Relaxed surfaces of BiGaFe4 (P-62m)

Miller indices refer to the conventional cell with roughly a = 9.1 Å, c = 4.2 Å. A slab's termination, or an adsorbate's site, needn't be the most stable one. Unless it was free, the lattice is the bulk crystal's, which may come from another functional.

A (10-10) slab (12 Bi, 48 Fe and 12 Ga atoms, net moment 124.2 μB), relaxed in r2SCAN:
72
Lattice="4.1666 0 0 0 18.2154 0 0 0 30.235" pbc="T T F"
Ga 2.083 12.51 7.267
Bi 0 15.542 7.674
Fe 0 12.95 8.534
Fe 0 3.923 8.646
Fe 2.083 5.171 9.098
Fe 2.083 14.182 9.115
Bi 0 1.177 9.167
Bi 0 10.196 9.267
Fe 2.083 2.95 9.896
Ga 2.083 7.483 10.028
Fe 2.083 11.948 9.956
Ga 2.083 16.574 9.977
Fe 0 6.043 10.103
Fe 0 15.236 10.447
Fe 0 12.881 10.936
Fe 2.083 0.648 11.015
Fe 0 3.855 11.02
Fe 0 8.204 11.331
Fe 2.083 9.677 11.36
Fe 2.083 14.326 11.443
Fe 0 17.517 11.417
Fe 2.083 5.308 11.471
Fe 0 1.588 12.121
Fe 0 10.658 12.171
Ga 2.083 2.997 12.381
Ga 2.083 12.082 12.422
Fe 2.083 16.664 12.526
Fe 2.083 7.6 12.652
Bi 0 5.796 13.238
Bi 0 14.827 13.253
Fe 2.083 0.73 13.393
Fe 0 8.745 13.738
Fe 2.083 10.053 13.797
Fe 0 17.681 13.849
Bi 0 2.073 15.117
Ga 2.083 7.919 15.117
Bi 0 11.437 15.117
Ga 2.083 17.05 15.117
Fe 2.083 10.053 16.438
Fe 0 17.681 16.386
Fe 0 8.745 16.497
Fe 2.083 0.73 16.842
Bi 0 5.796 16.997
Bi 0 14.827 16.982
Fe 2.083 7.6 17.583
Fe 2.083 16.664 17.708
Ga 2.083 12.082 17.813
Ga 2.083 2.997 17.853
Fe 0 1.588 18.114
Fe 0 10.658 18.064
Fe 2.083 5.308 18.764
Fe 2.083 14.326 18.792
Fe 0 17.517 18.818
Fe 0 8.204 18.904
Fe 2.083 9.677 18.875
Fe 2.083 0.648 19.22
Fe 0 3.855 19.214
Fe 0 12.881 19.299
Fe 0 15.236 19.788
Fe 0 6.043 20.131
Ga 2.083 7.483 20.207
Fe 2.083 2.95 20.339
Fe 2.083 11.948 20.279
Ga 2.083 16.574 20.258
Bi 0 10.196 20.968
Bi 0 1.177 21.068
Fe 2.083 5.171 21.137
Fe 2.083 14.182 21.12
Fe 0 3.923 21.589
Fe 0 12.95 21.701
Bi 0 15.542 22.561
Ga 2.083 12.51 22.968

A (21-31) slab (15 Bi, 60 Fe and 15 Ga atoms, net moment 158 μB), relaxed in r2SCAN with the first 36 atoms held:
90
Lattice="10.0155 0 0 -0.6744 12.3262 0 0 0 27.1006" pbc="T T F"
Ga 4.076 2.05 11.269
Fe 1.864 12.317 11.261
Fe 6.177 0.596 11.513
Ga 7.542 11.47 11.799
Bi 4.129 10.416 11.925
Fe 6.31 3.014 12.095
Fe 7.733 5.161 12.079
Fe 8.413 1.675 12.199
Fe 9.78 3.754 12.305
Fe 9.466 9.918 12.287
Fe 0.435 0.13 12.597
Bi 2.396 4.895 12.634
Bi 7.341 7.982 12.551
Fe 2.036 2.033 12.749
Fe -0.182 6.278 12.816
Ga 1.382 8.317 12.83
Fe 3.905 0.472 13.287
Fe 1.551 10.845 13.252
Fe 4.272 2.903 13.685
Ga 5.809 4.962 13.694
Fe 7.91 3.508 13.938
Ga -0.065 2.056 14.223
Bi 6.537 1.001 14.349
Fe 8.043 5.926 14.519
Fe 9.466 8.073 14.503
Fe 0.131 4.586 14.624
Fe 1.859 0.504 14.711
Fe 1.498 6.666 14.73
Fe 2.169 3.042 15.022
Bi 9.075 10.894 14.976
Bi 4.129 7.806 15.059
Fe 3.769 4.944 15.173
Fe 1.551 9.19 15.24
Ga 3.115 11.228 15.254
Fe 3.959 1.431 15.677
Fe 5.639 3.383 15.711
Bi 8.385 11.128 7.646
Fe 3.961 11.503 7.596
Fe 5.888 9.945 7.783
Fe 6.723 0.343 8.016
Ga 7.843 2.615 7.992
Fe 8.1 8.257 8.215
Fe 8.084 5.119 8.492
Fe -0.101 6.841 8.504
Fe 0.282 9.392 8.806
Ga 1.807 11.394 8.848
Bi 2.413 7.506 9.229
Fe 3.828 9.759 9.194
Ga 5.809 8.253 9.539
Fe 4.538 0.146 9.702
Fe 6.159 2.043 9.747
Fe 8.267 0.681 9.806
Fe 5.913 11.099 9.83
Bi 5.675 4.937 9.993
Fe 7.676 6.816 10.097
Fe 7.965 9.624 10.145
Bi 0.681 1.967 10.221
Fe -0.284 11.324 10.327
Fe 8.156 3.437 10.37
Ga -0.251 5.389 10.431
Fe -0.188 7.994 10.714
Fe 1.636 9.77 10.825
Ga 7.497 7.929 15.986
Fe 5.959 5.829 16.181
Fe 9.634 6.403 16.4
Ga 1.641 4.999 16.692
Bi 8.276 3.927 16.802
Fe -0.294 8.864 16.88
Fe 1.12 11.091 16.873
Fe 3.623 3.592 17.013
Fe 1.804 7.505 17.044
Fe 3.383 9.537 17.136
Fe 3.839 6.063 17.442
Bi 1.669 1.555 17.46
Fe 5.511 8.021 17.473
Fe 3.388 11.992 17.628
Bi 5.907 10.972 17.914
Ga 5.119 1.832 18.005
Fe 5.779 4.262 18.015
Fe 7.54 6.394 17.983
Fe 7.599 8.883 18.334
Fe 1.503 9.374 18.574
Ga 9.324 10.53 18.818
Fe 1.477 11.754 19.103
Fe 5.424 6.33 19.235
Bi -0.207 7.202 19.213
Ga 3.331 7.795 19.196
Fe 3.615 10.319 19.446
Bi 3.662 4.295 19.743
Fe 5.567 8.812 19.693

A (0001) slab (9 Bi, 36 Fe and 9 Ga atoms, net moment 95.6 μB), relaxed in r2SCAN with the first 18 atoms held:
54
Lattice="9.1077 0 0 -4.5538 7.8875 0 0 0 24.8764" pbc="T T F"
Ga 5.862 0 11.397
Fe 3.739 1.442 11.397
Fe 5.989 2.517 11.397
Ga 1.623 2.811 11.397
Fe 3.934 3.929 11.397
Fe -0.62 3.959 11.397
Ga -2.931 5.077 11.397
Fe 1.436 5.371 11.397
Fe -0.815 6.445 11.397
Bi 2.355 0 13.48
Fe 5.095 1.294 13.48
Bi -1.177 2.039 13.48
Fe 3.127 2.828 13.48
Fe 5.44 3.766 13.48
Fe 0.886 4.122 13.48
Fe -1.427 5.06 13.48
Bi 3.377 5.848 13.48
Fe 0.541 6.594 13.48
Ga 5.691 0 6.958
Ga 1.708 2.959 6.958
Ga -2.846 4.929 6.958
Fe 3.666 1.434 7.335
Fe 6.033 2.458 7.335
Fe -0.591 3.892 7.335
Fe 3.962 3.995 7.335
Fe 1.479 5.429 7.335
Fe -0.887 6.454 7.335
Bi 2.282 0 9.296
Fe 5.09 1.288 9.312
Bi -1.141 1.976 9.296
Fe 3.125 2.835 9.312
Fe 5.447 3.764 9.312
Fe 0.893 4.124 9.312
Fe -1.429 5.052 9.312
Bi 3.413 5.911 9.296
Fe 0.536 6.599 9.312
Ga 5.981 0 15.502
Ga 1.563 2.707 15.502
Ga -2.991 5.18 15.502
Fe 3.753 1.368 15.571
Fe 6.046 2.566 15.571
Fe -0.691 3.934 15.571
Fe 3.862 3.953 15.571
Fe 1.492 5.322 15.571
Fe -0.801 6.519 15.571
Fe 5.26 1.328 17.522
Fe 3.074 2.668 17.522
Fe 5.327 3.891 17.522
Fe 0.774 3.996 17.522
Fe -1.48 5.219 17.522
Fe 0.706 6.559 17.522
Bi 2.884 0 18.12
Bi -1.442 2.497 18.12
Bi 3.112 5.39 18.12

A (11-21) slab (12 Bi, 48 Fe and 12 Ga atoms, net moment 126.9 μB), relaxed in r2SCAN with the first 27 atoms held:
72
Lattice="10.0155 0 0 -2.4077 9.7218 0 0 0 26.3674" pbc="T T F"
Fe 4.272 0.871 11.428
Fe -0.182 4.356 11.428
Bi 7.341 6.072 11.597
Bi 4.129 8.586 11.597
Ga 7.542 9.638 11.738
Fe 7.91 1.393 11.823
Fe -0.549 8.013 11.823
Ga 5.809 2.862 11.95
Ga 1.382 6.327 11.95
Fe 2.169 0.672 12.757
Fe 0.131 2.267 12.757
Fe 8.043 3.59 12.989
Fe 1.551 8.67 12.989
Fe 3.769 2.476 13.378
Fe 1.498 4.254 13.378
Fe 5.639 0.831 13.51
Fe -0.549 5.673 13.51
Bi 4.129 5.277 13.981
Fe 6.005 3.086 14.502
Fe 1.551 6.571 14.502
Bi 8.27 1.079 14.671
Bi -0.941 8.287 14.671
Ga 1.668 2.131 14.812
Fe 3.592 0.507 14.897
Fe -0.372 3.608 14.897
Ga 7.542 5.077 15.024
Ga 3.115 8.542 15.024
Fe 7.718 7.793 7.375
Fe 5.709 9.365 7.375
Fe 6.131 1.068 7.606
Fe -0.437 6.208 7.606
Bi 0.627 0.802 7.722
Bi 5.872 3.737 8.139
Bi 2.216 6.598 8.139
Fe 8.221 2.134 8.408
Fe 0.095 8.492 8.408
Ga 5.654 7.224 8.665
Ga 4.099 0.649 8.907
Ga -0.356 4.135 8.907
Fe 7.589 5.639 8.853
Fe 3.649 8.721 8.853
Fe 8.359 0.036 9.688
Fe -1.975 8.123 9.688
Fe 6.294 1.416 9.936
Fe -0.138 6.45 9.936
Fe 2.018 0.319 10.308
Fe -0.176 2.036 10.308
Fe 7.687 3.456 10.424
Fe 1.506 8.292 10.424
Bi 2.425 3.099 10.889
Fe 3.891 2.904 15.805
Fe 1.884 4.475 15.805
Fe 5.727 1.147 16.026
Fe -0.264 5.835 16.026
Fe 5.482 4.853 16.389
Fe 3.393 6.488 16.389
Fe 7.535 3 16.549
Fe 1.1 8.036 16.549
Fe 7.623 5.369 17.504
Fe 3.379 8.69 17.504
Bi 5.94 7.591 17.553
Fe 5.419 2.938 17.735
Fe 1.549 5.967 17.735
Bi 3.448 0.864 17.814
Bi 0.01 3.554 17.814
Ga 3.382 4.321 17.948
Ga 6.81 0.99 18.365
Ga -0.676 6.848 18.365
Fe 7.505 3.354 18.884
Fe 5.6 5.134 18.853
Fe 3.637 6.67 18.853
Fe 1.451 8.092 18.884

A (10-10) slab (6 Bi, 24 Fe and 6 Ga atoms, net moment 62.4 μB), relaxed in r2SCAN with the first 11 atoms held:
36
Lattice="4.1666 0 0 0 9.1077 0 0 0 28.9412" pbc="T T F"
Bi 0 5.731 11.785
Fe 2.083 0.815 12.382
Fe 0 8.566 12.53
Bi 0 2.199 13.824
Ga 2.083 7.799 13.824
Fe 0 8.566 15.117
Fe 2.083 0.815 15.266
Bi 0 5.731 15.863
Fe 2.083 7.672 16.34
Ga 2.083 2.931 16.634
Fe 0 1.427 16.652
Fe 0 3.802 7.362
Fe 2.083 5.072 7.755
Bi 0 1.066 7.944
Fe 2.083 2.837 8.6
Ga 2.083 7.397 8.687
Fe 0 5.956 8.802
Fe 0 3.71 9.7
Fe 2.083 0.525 9.912
Fe 0 8.195 10.022
Fe 2.083 5.179 10.059
Fe 0 1.421 10.9
Ga 2.083 2.899 11.077
Fe 2.083 7.613 11.298
Fe 2.083 5.183 17.602
Fe 0 8.291 17.571
Fe 2.083 0.629 17.786
Fe 0 3.714 18.049
Fe 0 6.05 18.724
Ga 2.083 7.472 18.919
Fe 2.083 2.926 19.206
Bi 0 1.084 19.739
Fe 2.083 5.186 19.918
Fe 0 3.798 20.451
Bi 0 6.391 21.479
Ga 2.083 3.633 21.851

A (10-11) slab (9 Bi, 36 Fe and 9 Ga atoms, net moment 96.3 μB), relaxed in r2SCAN with the first 22 atoms held:
54
Lattice="9.1077 0 0 4.5538 8.9203 0 0 0 26.0765" pbc="T T F"
Fe 3.739 1.644 10.914
Bi 7.93 5.695 11.13
Fe 5.989 0.694 11.416
Fe 5.095 5.036 11.478
Ga 1.623 0.434 11.553
Bi 2.355 3.892 12.083
Fe 13.041 8.339 12.09
Fe 8.487 8.366 12.076
Ga 10.73 7.351 12.612
Fe 5.095 2.748 12.687
Fe 5.989 7.09 12.749
Bi 7.93 2.089 13.035
Fe 3.739 6.141 13.251
Fe 3.127 1.392 13.403
Fe 5.44 0.562 13.841
Ga 5.862 4.865 13.925
Fe 0.886 0.248 14.008
Fe 12.234 8.339 14.446
Fe 3.739 3.59 14.598
Bi 7.93 7.641 14.814
Fe 5.989 2.64 15.1
Fe 5.095 6.982 15.162
Fe 8.407 8.395 7.538
Ga 6.328 7.081 7.791
Fe 10.704 7.359 7.892
Bi 2.654 1.881 8.235
Fe 8.626 6.175 8.457
Fe 4.082 6.186 8.566
Ga 10.859 5.101 8.846
Fe 5.16 0.807 9.087
Bi 7.942 0.047 9.23
Fe 6.136 5.137 9.208
Fe 3.728 3.903 9.631
Fe 7.615 8.345 9.749
Fe 9.924 7.502 10.132
Ga 5.914 2.916 10.222
Fe 5.421 7.22 10.352
Fe 12.185 6.4 10.733
Ga 1.558 2.412 15.14
Fe 8.372 1.523 15.697
Fe 3.878 1.335 15.797
Bi 11.602 5.914 15.891
Ga 6.12 0.296 16.317
Fe 5.125 4.739 16.346
Fe 1.627 0.178 16.459
Fe 12.989 8.369 16.812
Fe 3.051 3.391 16.885
Bi 7.653 3.992 17.243
Fe 5.32 2.434 17.448
Fe 9.807 2.205 17.526
Ga 5.609 6.759 17.651
Fe 7.571 1.342 18.066
Fe 0.775 0.06 18.681
Bi 3.136 1.368 18.744

A (20-21) slab (12 Bi, 48 Fe and 12 Ga atoms, net moment 127.7 μB), relaxed in r2SCAN with the first 31 atoms held:
72
Lattice="9.1077 0 0 4.5538 11.474 0 0 0 27.6846" pbc="T T F"
Fe 5.095 5.163 11.418
Fe 3.934 1.838 11.9
Fe 8.487 1.818 11.922
Ga 5.862 7.565 11.911
Bi 7.93 10.48 11.862
Bi 7.93 4.65 11.96
Fe 5.095 9.967 12.403
Fe 3.127 4.108 12.533
Ga 6.177 1.049 12.734
Fe 1.436 0.847 12.947
Fe 3.739 6.574 12.958
Fe 5.44 3.463 13.214
Bi 11.462 9.078 13.343
Fe 9.993 3.219 13.472
Fe 8.292 0.108 13.728
Fe 5.989 5.835 13.739
Ga 10.73 5.633 13.952
Fe 7.68 2.574 14.153
Fe 5.095 8.189 14.283
Bi 3.377 2.032 14.726
Fe 8.487 4.844 14.786
Fe 3.934 4.864 14.764
Bi 7.93 7.676 14.824
Ga 5.862 10.591 14.775
Fe 9.649 1.519 15.268
Fe 3.127 7.134 15.397
Ga 6.177 4.075 15.598
Fe 10.543 3.873 15.812
Fe 12.846 9.6 15.823
Fe 5.44 6.489 16.078
Bi 6.908 0.63 16.207
Fe 3.766 0.467 7.463
Bi 3.005 3.095 7.509
Ga 6.308 10.691 8.202
Fe 10.687 11.035 8.279
Fe 5.269 2.015 8.614
Ga 5.279 4.759 8.809
Bi 7.992 1.453 9.003
Fe 8.603 10.163 9.163
Fe 4.101 9.985 9.297
Fe 4.996 7.164 9.538
Fe 3.049 1.046 9.597
Ga 10.795 9.211 9.895
Fe 3.863 3.34 10.223
Fe 6.172 9.297 10.183
Fe 5.379 0.447 10.384
Bi 2.465 5.972 10.396
Fe 0.876 0.189 10.64
Fe 6.15 2.818 10.852
Ga 1.62 2.607 11.064
Fe 3.639 8.362 11.058
Fe 12.19 11.027 11.246
Fe 9.945 6.26 16.35
Fe 8.291 3.197 16.518
Ga 10.645 8.697 16.63
Fe 6.081 8.894 16.647
Fe 7.655 5.612 17.002
Fe 4.996 11.305 17.072
Fe 8.387 8.08 17.471
Bi 3.377 5.037 17.606
Fe 3.884 7.867 17.603
Ga 1.057 2.093 17.762
Fe 9.729 4.565 18.023
Bi 7.649 10.891 18.04
Fe 12.052 10.125 18.075
Ga 6.115 6.995 18.476
Fe 10.793 7.037 18.534
Fe 5.202 9.472 18.825
Fe 9.799 9.212 19.058
Fe 8.522 6.459 19.15
Fe 7.471 8.65 19.601
Bi 12.171 8.573 20.361

A (31-40) slab (15 Bi, 60 Fe and 15 Ga atoms, net moment 157.5 μB), relaxed in r2SCAN with the first 42 atoms held:
90
Lattice="4.1666 0 0 0 32.8382 0 0 0 27.4432" pbc="T T F"
Fe 0 13.968 11.38
Fe 2.083 32.082 11.463
Bi 0 18.335 11.648
Fe 0 21.266 11.605
Fe 0 11.497 11.735
Ga 2.083 15.432 11.724
Bi 0 4.159 12.064
Fe 2.083 6.157 12.067
Fe 2.083 22.548 12.075
Fe 2.083 12.92 12.255
Ga 2.083 29.674 12.353
Fe 0 9.011 12.452
Fe 2.083 20.105 12.577
Ga 2.083 10.467 12.83
Bi 0 0.24 13.195
Fe 0 15.832 13.174
Fe 2.083 17.333 13.377
Fe 0 6.732 13.469
Fe 0 22.809 13.567
Fe 2.083 8.084 13.65
Bi 0 27.176 13.835
Fe 0 30.107 13.793
Fe 0 20.338 13.922
Ga 2.083 24.273 13.912
Bi 0 13 14.252
Fe 2.083 14.998 14.255
Fe 2.083 31.389 14.263
Fe 2.083 21.761 14.442
Ga 2.083 5.676 14.54
Fe 0 17.852 14.64
Fe 2.083 28.946 14.765
Ga 2.083 19.308 15.018
Bi 0 9.081 15.383
Fe 0 24.673 15.361
Fe 2.083 26.174 15.565
Fe 0 15.573 15.656
Fe 2.083 16.925 15.838
Fe 0 31.65 15.755
Bi 0 3.179 16.023
Fe 0 6.11 15.98
Ga 2.083 0.276 16.099
Fe 0 29.179 16.11
Bi 0 0.576 7.074
Fe 0 3.4 7.269
Ga 2.083 30.023 7.484
Fe 2.083 4.522 7.994
Fe 2.083 2.143 8.151
Fe 0 30.98 8.573
Fe 2.083 32.414 8.722
Fe 0 5.078 9.27
Bi 0 9.453 9.429
Fe 0 2.641 9.479
Ga 2.083 6.51 9.493
Fe 0 12.27 9.528
Bi 0 28.413 9.749
Fe 2.083 30.358 9.932
Fe 2.083 13.527 10.041
Ga 2.083 21.055 10.114
Fe 0 32.831 10.076
Fe 2.083 3.964 10.234
Fe 2.083 11.075 10.4
Ga 2.083 1.502 10.57
Fe 0 7.016 10.96
Bi 0 24.019 11.016
Fe 2.083 8.448 11.172
Fe 0 30.698 11.336
Fe 2.083 7.44 16.381
Fe 2.083 23.694 16.378
Bi 0 21.737 16.464
Fe 2.083 30.557 16.615
Fe 0 26.738 16.822
Ga 2.083 14.673 16.865
Fe 2.083 5.013 16.969
Ga 2.083 28.131 17.257
Bi 0 17.73 17.453
Fe 0 0.753 17.602
Fe 2.083 2.358 17.684
Fe 0 24.277 17.741
Fe 0 7.458 17.838
Fe 2.083 25.688 17.803
Fe 0 5.016 18.376
Fe 2.083 32.497 18.482
Bi 0 30.596 18.624
Fe 2.083 6.483 18.77
Fe 0 2.649 19.122
Ga 2.083 23.595 19.104
Ga 2.083 4.1 19.566
Bi 0 26.399 19.592
Fe 0 0.228 19.905
Fe 2.083 1.56 19.896

A (21-30) slab (12 Bi, 48 Fe and 12 Ga atoms, net moment 126.1 μB), relaxed in r2SCAN with the first 33 atoms held:
72
Lattice="4.1666 0 0 0 24.0966 0 0 0 28.6983" pbc="T T F"
Fe 2.083 19.094 11.574
Fe 0 3.368 11.685
Ga 2.083 16.599 11.924
Fe 0 12.821 12.221
Fe 2.083 4.601 12.269
Fe 2.083 2.123 12.547
Fe 2.083 14.151 12.525
Fe 0 21.911 12.754
Fe 2.083 23.387 13.093
Ga 2.083 11.673 13.192
Bi 0 18.992 13.57
Fe 0 4.726 13.779
Fe 2.083 20.982 13.754
Fe 0 2.233 13.908
Ga 2.083 6.153 14.255
Bi 0 14.987 14.341
Bi 0 9.051 14.442
Fe 0 23.789 14.397
Fe 2.083 3.603 14.555
Fe 0 11.974 14.666
Ga 2.083 1.108 14.905
Fe 0 21.427 15.202
Fe 2.083 13.207 15.25
Fe 2.083 10.729 15.529
Fe 2.083 22.757 15.506
Fe 0 6.42 15.735
Fe 2.083 7.896 16.074
Ga 2.083 20.279 16.174
Bi 0 3.501 16.551
Fe 2.083 5.491 16.735
Fe 0 13.332 16.76
Fe 0 10.839 16.889
Ga 2.083 14.759 17.236
Ga 2.083 19.021 7.136
Bi 0 15.911 8.319
Ga 2.083 12.566 8.37
Bi 0 21.539 8.378
Fe 0 18.73 8.584
Fe 2.083 17.491 9.436
Fe 2.083 19.906 9.432
Fe 0 13.396 9.615
Fe 2.083 14.851 9.942
Ga 2.083 3.267 10.189
Bi 0 10.689 10.44
Fe 2.083 12.6 10.827
Fe 0 17.777 10.789
Fe 0 20.271 10.85
Ga 2.083 21.677 11.227
Fe 0 15.116 11.298
Bi 0 0.466 11.44
Bi 0 6.184 11.408
Fe 0 8.356 17.372
Bi 0 17.656 17.436
Bi 0 23.512 17.382
Fe 2.083 12.177 17.484
Fe 0 20.457 17.563
Ga 2.083 9.721 17.944
Fe 0 5.955 18.048
Fe 2.083 21.796 18.181
Fe 2.083 7.311 18.35
Fe 2.083 19.391 18.572
Fe 0 15.09 18.78
Fe 2.083 16.666 19.021
Bi 0 12.009 19.499
Fe 2.083 13.908 19.539
Fe 0 21.599 19.568
Fe 0 19.212 19.964
Fe 0 16.804 20.493
Fe 2.083 20.665 20.534
Fe 0 14.325 21.022
Fe 2.083 15.646 21.141
Ga 2.083 18.206 21.063

A (11-20) slab (9 Bi, 36 Fe and 9 Ga atoms, net moment 94.4 μB), relaxed in r2SCAN with the first 23 atoms held:
54
Lattice="4.1666 0 0 0 15.775 0 0 0 27.9344" pbc="T T F"
Ga 2.083 0 11.469
Fe 2.083 2.517 11.597
Fe 2.083 13.258 11.597
Ga 2.083 5.077 11.784
Ga 2.083 10.698 11.784
Bi 0 7.887 12.516
Fe 0 5.06 13.288
Fe 0 10.715 13.288
Bi 0 2.039 13.538
Bi 0 13.736 13.538
Fe 2.083 6.445 13.9
Fe 2.083 9.33 13.9
Fe 2.083 3.959 14.095
Fe 2.083 11.816 14.095
Fe 0 6.594 15.256
Fe 0 9.181 15.256
Fe 0 4.122 15.601
Fe 0 11.653 15.601
Ga 2.083 7.887 16.023
Fe 2.083 5.371 16.151
Fe 2.083 10.404 16.151
Ga 2.083 2.811 16.338
Ga 2.083 12.964 16.338
Ga 2.083 3.282 7.227
Ga 2.083 12.493 7.227
Bi 0 0 7.801
Fe 0 2.718 8.601
Fe 0 13.057 8.601
Bi 0 5.525 8.904
Bi 0 10.25 8.904
Fe 2.083 1.345 9.196
Fe 2.083 14.43 9.196
Fe 2.083 3.721 9.647
Fe 2.083 12.054 9.647
Fe 0 1.362 10.581
Fe 0 14.413 10.581
Fe 0 3.815 11.085
Fe 0 11.96 11.085
Bi 0 0 16.956
Fe 0 2.777 17.889
Fe 0 12.998 17.889
Bi 0 5.9 18.089
Bi 0 9.875 18.089
Fe 2.083 1.293 18.317
Fe 2.083 14.482 18.317
Fe 2.083 4.046 18.49
Fe 2.083 11.729 18.49
Fe 0 1.254 19.8
Fe 0 14.521 19.8
Fe 0 3.816 20
Fe 0 11.959 20
Fe 2.083 2.514 20.318
Fe 2.083 13.261 20.318
Ga 2.083 0 20.648

A (30-31) slab (15 Bi, 60 Fe and 15 Ga atoms, net moment 158.4 μB), relaxed in r2SCAN with the first 44 atoms held:
90
Lattice="9.1077 0 0 4.5538 14.7802 0 0 0 28.2999" pbc="T T F"
Fe 12.234 12.08 11.509
Fe 3.739 9.579 11.569
Bi 2.355 7.047 11.677
Fe 8.487 14.445 11.664
Fe 13.041 14.429 11.69
Fe 3.127 2.015 11.845
Fe 3.739 4.516 11.785
Bi 7.93 11.659 12.176
Fe 5.44 1.514 12.638
Ga 10.73 13.833 12.635
Fe 5.989 3.943 12.693
Fe 5.095 6.357 12.771
Ga 5.862 8.809 12.789
Fe 5.095 11.261 12.806
Fe 0.886 1.324 12.939
Ga 1.623 3.786 12.942
Fe 5.989 13.676 12.884
Bi 7.93 5.959 13.401
Fe 7.68 0.824 13.732
Fe 12.846 13.102 13.793
Fe 3.934 3.189 13.888
Fe 8.487 3.173 13.913
Bi 11.462 10.571 13.9
Fe 3.739 8.04 14.008
Fe 3.127 5.538 14.069
Bi 3.377 0.403 14.399
Ga 6.177 2.576 14.859
Fe 5.44 5.038 14.862
Fe 5.989 7.466 14.917
Fe 0.541 0.005 15.03
Fe 5.095 9.881 14.995
Ga 5.862 12.333 15.012
Fe 1.436 2.419 15.107
Fe 9.993 4.848 15.163
Ga 10.73 7.309 15.166
Bi 7.93 9.483 15.625
Fe 8.292 1.846 16.016
Fe 7.68 4.347 15.956
Fe 3.934 6.713 16.111
Fe 8.487 6.697 16.137
Bi 11.462 14.095 16.124
Fe 3.739 11.563 16.232
Fe 3.127 9.062 16.292
Bi 3.377 3.926 16.623
Bi 2.84 0.031 7.308
Fe 8.17 12.24 7.539
Ga 6.252 11.084 8.462
Fe 10.616 11.571 8.483
Fe 9.652 13.929 8.572
Bi 12.457 13.599 8.9
Bi 2.739 3.453 9.403
Fe 4.03 10.868 9.57
Fe 8.546 10.898 9.571
Fe 7.586 13.191 9.646
Fe 3.837 1.002 9.686
Ga 10.793 10.064 10.381
Fe 6.078 0.408 10.524
Ga 5.695 5.358 10.461
Fe 9.979 12.692 10.54
Fe 5.163 2.887 10.602
Ga 1.626 0.3 10.67
Fe 4.953 7.763 10.66
Fe 6.046 10.175 10.716
Fe 5.403 12.601 10.734
Bi 7.937 2.445 11.16
Ga 6.153 6.086 17.128
Fe 5.378 8.591 17.086
Fe 4.978 13.491 17.131
Fe 9.712 3.517 17.201
Ga 10.642 10.838 17.194
Fe 6.057 11.03 17.177
Fe 10.637 5.926 17.319
Ga 1.082 1.07 17.422
Fe 9.936 8.387 17.395
Fe 8.322 5.464 18.074
Fe 7.625 7.913 18.13
Fe 8.381 10.398 18.155
Bi 7.62 13.272 18.157
Fe 12.047 12.524 18.34
Fe 3.847 10.208 18.356
Bi 3.348 7.451 18.885
Fe 5.186 12.022 19.21
Fe 9.686 7.06 19.335
Ga 6.09 9.537 19.336
Fe 10.744 9.601 19.396
Ga 9.977 4.48 19.489
Fe 9.78 11.855 19.46
Fe 8.474 9.121 20.109
Fe 7.46 11.369 20.129
Bi 12.134 11.467 20.888
